Relaxed surfaces of Nb3C2Al2 (P63/mmc)

Miller indices refer to the conventional cell with roughly a = 3.1 Å, c = 24.3 Å. A slab's termination, or an adsorbate's site, needn't be the most stable one. Unless it was free, the lattice is the bulk crystal's, which may come from another functional.

A (0001) slab with H added as an adsorbate (12 Al, 12 C, 1 H and 18 Nb atoms), relaxed in r2SCAN with the first 36 atoms held:
43
Lattice="0 5.4043 0 -4.6803 2.7022 0 0 0 36.4708" pbc="T T F"
Al 0 0 6.131
Al -1.56 2.702 6.131
Al -3.12 5.404 6.131
Nb -3.12 1.801 8.342
Nb 0 1.801 8.342
Nb -1.56 4.504 8.342
C -1.56 0.901 9.58
C -3.12 3.603 9.58
C 0 3.603 9.58
Nb 0 0 10.914
Nb -1.56 2.702 10.914
Nb -3.12 5.404 10.914
C -3.12 1.801 12.247
C 0 1.801 12.247
C -1.56 4.504 12.247
Nb -1.56 0.901 13.454
Nb -3.12 3.603 13.454
Nb 0 3.603 13.454
Al 0 0 15.687
Al -1.56 2.702 15.687
Al -3.12 5.404 15.687
Al 0 0 18.283
Al -1.56 2.702 18.283
Al -3.12 5.404 18.283
Nb -1.56 0.901 20.517
Nb -3.12 3.603 20.517
Nb 0 3.603 20.517
C -3.12 1.801 21.723
C 0 1.801 21.723
C -1.56 4.504 21.723
Nb 0 0 23.057
Nb -1.56 2.702 23.057
Nb -3.12 5.404 23.057
C -1.56 0.901 24.391
C -3.12 3.603 24.391
C 0 3.603 24.391
Nb -3.121 1.802 25.626
Nb 0 1.8 25.625
Nb -1.559 4.505 25.626
Al -1.558 2.704 27.776
Al -3.122 5.406 27.776
Al 0 -0.001 27.881
H 0 0.007 29.472

A (0001) slab with H added as an adsorbate (12 Al, 12 C, 1 H and 18 Nb atoms), relaxed in r2SCAN with the first 36 atoms held:
43
Lattice="0 5.4043 0 -4.6803 2.7022 0 0 0 36.4708" pbc="T T F"
Al 0 0 6.131
Al -1.56 2.702 6.131
Al -3.12 5.404 6.131
Nb -3.12 1.801 8.342
Nb 0 1.801 8.342
Nb -1.56 4.504 8.342
C -1.56 0.901 9.58
C -3.12 3.603 9.58
C 0 3.603 9.58
Nb 0 0 10.914
Nb -1.56 2.702 10.914
Nb -3.12 5.404 10.914
C -3.12 1.801 12.247
C 0 1.801 12.247
C -1.56 4.504 12.247
Nb -1.56 0.901 13.454
Nb -3.12 3.603 13.454
Nb 0 3.603 13.454
Al 0 0 15.687
Al -1.56 2.702 15.687
Al -3.12 5.404 15.687
Al 0 0 18.283
Al -1.56 2.702 18.283
Al -3.12 5.404 18.283
Nb -1.56 0.901 20.517
Nb -3.12 3.603 20.517
Nb 0 3.603 20.517
C -3.12 1.801 21.723
C 0 1.801 21.723
C -1.56 4.504 21.723
Nb 0 0 23.057
Nb -1.56 2.702 23.057
Nb -3.12 5.404 23.057
C -1.56 0.901 24.391
C -3.12 3.603 24.391
C 0 3.603 24.391
Nb -0.005 1.809 25.633
Nb -1.563 4.505 25.598
Nb -3.129 7.207 25.633
Al -3.044 5.36 27.794
Al -1.429 2.805 27.863
Al -0.024 5.239 27.863
H -0.327 3.791 28.965

A (0001) slab (12 Al, 12 C and 18 Nb atoms), relaxed in r2SCAN with the first 36 atoms held:
42
Lattice="0 5.4043 0 -4.6803 2.7022 0 0 0 36.4708" pbc="T T F"
Al 0 0 6.131
Al -1.56 2.702 6.131
Al -3.12 5.404 6.131
Nb -3.12 1.801 8.342
Nb 0 1.801 8.342
Nb -1.56 4.504 8.342
C -1.56 0.901 9.58
C -3.12 3.603 9.58
C 0 3.603 9.58
Nb 0 0 10.914
Nb -1.56 2.702 10.914
Nb -3.12 5.404 10.914
C -3.12 1.801 12.247
C 0 1.801 12.247
C -1.56 4.504 12.247
Nb -1.56 0.901 13.454
Nb -3.12 3.603 13.454
Nb 0 3.603 13.454
Al 0 0 15.687
Al -1.56 2.702 15.687
Al -3.12 5.404 15.687
Al 0 0 18.283
Al -1.56 2.702 18.283
Al -3.12 5.404 18.283
Nb -1.56 0.901 20.517
Nb -3.12 3.603 20.517
Nb 0 3.603 20.517
C -3.12 1.801 21.723
C 0 1.801 21.723
C -1.56 4.504 21.723
Nb 0 0 23.057
Nb -1.56 2.702 23.057
Nb -3.12 5.404 23.057
C -1.56 0.901 24.391
C -3.12 3.603 24.391
C 0 3.603 24.391
Nb -3.12 1.802 25.634
Nb 0 1.801 25.634
Nb -1.56 4.504 25.634
Al 0 0.001 27.844
Al -1.56 2.703 27.843
Al -3.12 5.405 27.843

A (0001) slab (12 Al, 12 C and 18 Nb atoms), relaxed in HSE06+D4 with the first 36 atoms held:
42
Lattice="0 5.4043 0 -4.6803 2.7022 0 0 0 36.4708" pbc="T T F"
Al 0 0 6.131
Al -1.56 2.702 6.131
Al -3.12 5.404 6.131
Nb -3.12 1.801 8.342
Nb 0 1.801 8.342
Nb -1.56 4.504 8.342
C -1.56 0.901 9.58
C -3.12 3.603 9.58
C 0 3.603 9.58
Nb 0 0 10.914
Nb -1.56 2.702 10.914
Nb -3.12 5.404 10.914
C -3.12 1.801 12.247
C 0 1.801 12.247
C -1.56 4.504 12.247
Nb -1.56 0.901 13.454
Nb -3.12 3.603 13.454
Nb 0 3.603 13.454
Al 0 0 15.687
Al -1.56 2.702 15.687
Al -3.12 5.404 15.687
Al 0 0 18.283
Al -1.56 2.702 18.283
Al -3.12 5.404 18.283
Nb -1.56 0.901 20.517
Nb -3.12 3.603 20.517
Nb 0 3.603 20.517
C -3.12 1.801 21.723
C 0 1.801 21.723
C -1.56 4.504 21.723
Nb 0 0 23.057
Nb -1.56 2.702 23.057
Nb -3.12 5.404 23.057
C -1.56 0.901 24.391
C -3.12 3.603 24.391
C 0 3.603 24.391
Nb -3.12 1.801 25.603
Nb 0 1.801 25.603
Nb -1.56 4.504 25.603
Al 0 0 27.777
Al -1.56 2.702 27.777
Al -3.12 5.404 27.777

A (0001) slab with H added as an adsorbate (12 Al, 12 C, 1 H and 18 Nb atoms), relaxed in HSE06+D4 with the first 36 atoms held:
43
Lattice="0 5.4043 0 -4.6803 2.7022 0 0 0 36.4708" pbc="T T F"
Al 0 0 6.131
Al -1.56 2.702 6.131
Al -3.12 5.404 6.131
Nb -3.12 1.801 8.342
Nb 0 1.801 8.342
Nb -1.56 4.504 8.342
C -1.56 0.901 9.58
C -3.12 3.603 9.58
C 0 3.603 9.58
Nb 0 0 10.914
Nb -1.56 2.702 10.914
Nb -3.12 5.404 10.914
C -3.12 1.801 12.247
C 0 1.801 12.247
C -1.56 4.504 12.247
Nb -1.56 0.901 13.454
Nb -3.12 3.603 13.454
Nb 0 3.603 13.454
Al 0 0 15.687
Al -1.56 2.702 15.687
Al -3.12 5.404 15.687
Al 0 0 18.283
Al -1.56 2.702 18.283
Al -3.12 5.404 18.283
Nb -1.56 0.901 20.517
Nb -3.12 3.603 20.517
Nb 0 3.603 20.517
C -3.12 1.801 21.723
C 0 1.801 21.723
C -1.56 4.504 21.723
Nb 0 0 23.057
Nb -1.56 2.702 23.057
Nb -3.12 5.404 23.057
C -1.56 0.901 24.391
C -3.12 3.603 24.391
C 0 3.603 24.391
Nb -3.123 1.803 25.594
Nb 0 1.798 25.595
Nb -1.557 4.506 25.594
Al -1.562 2.704 27.691
Al -3.118 5.406 27.691
Al 0 5.403 27.805
H 0 0.001 29.396
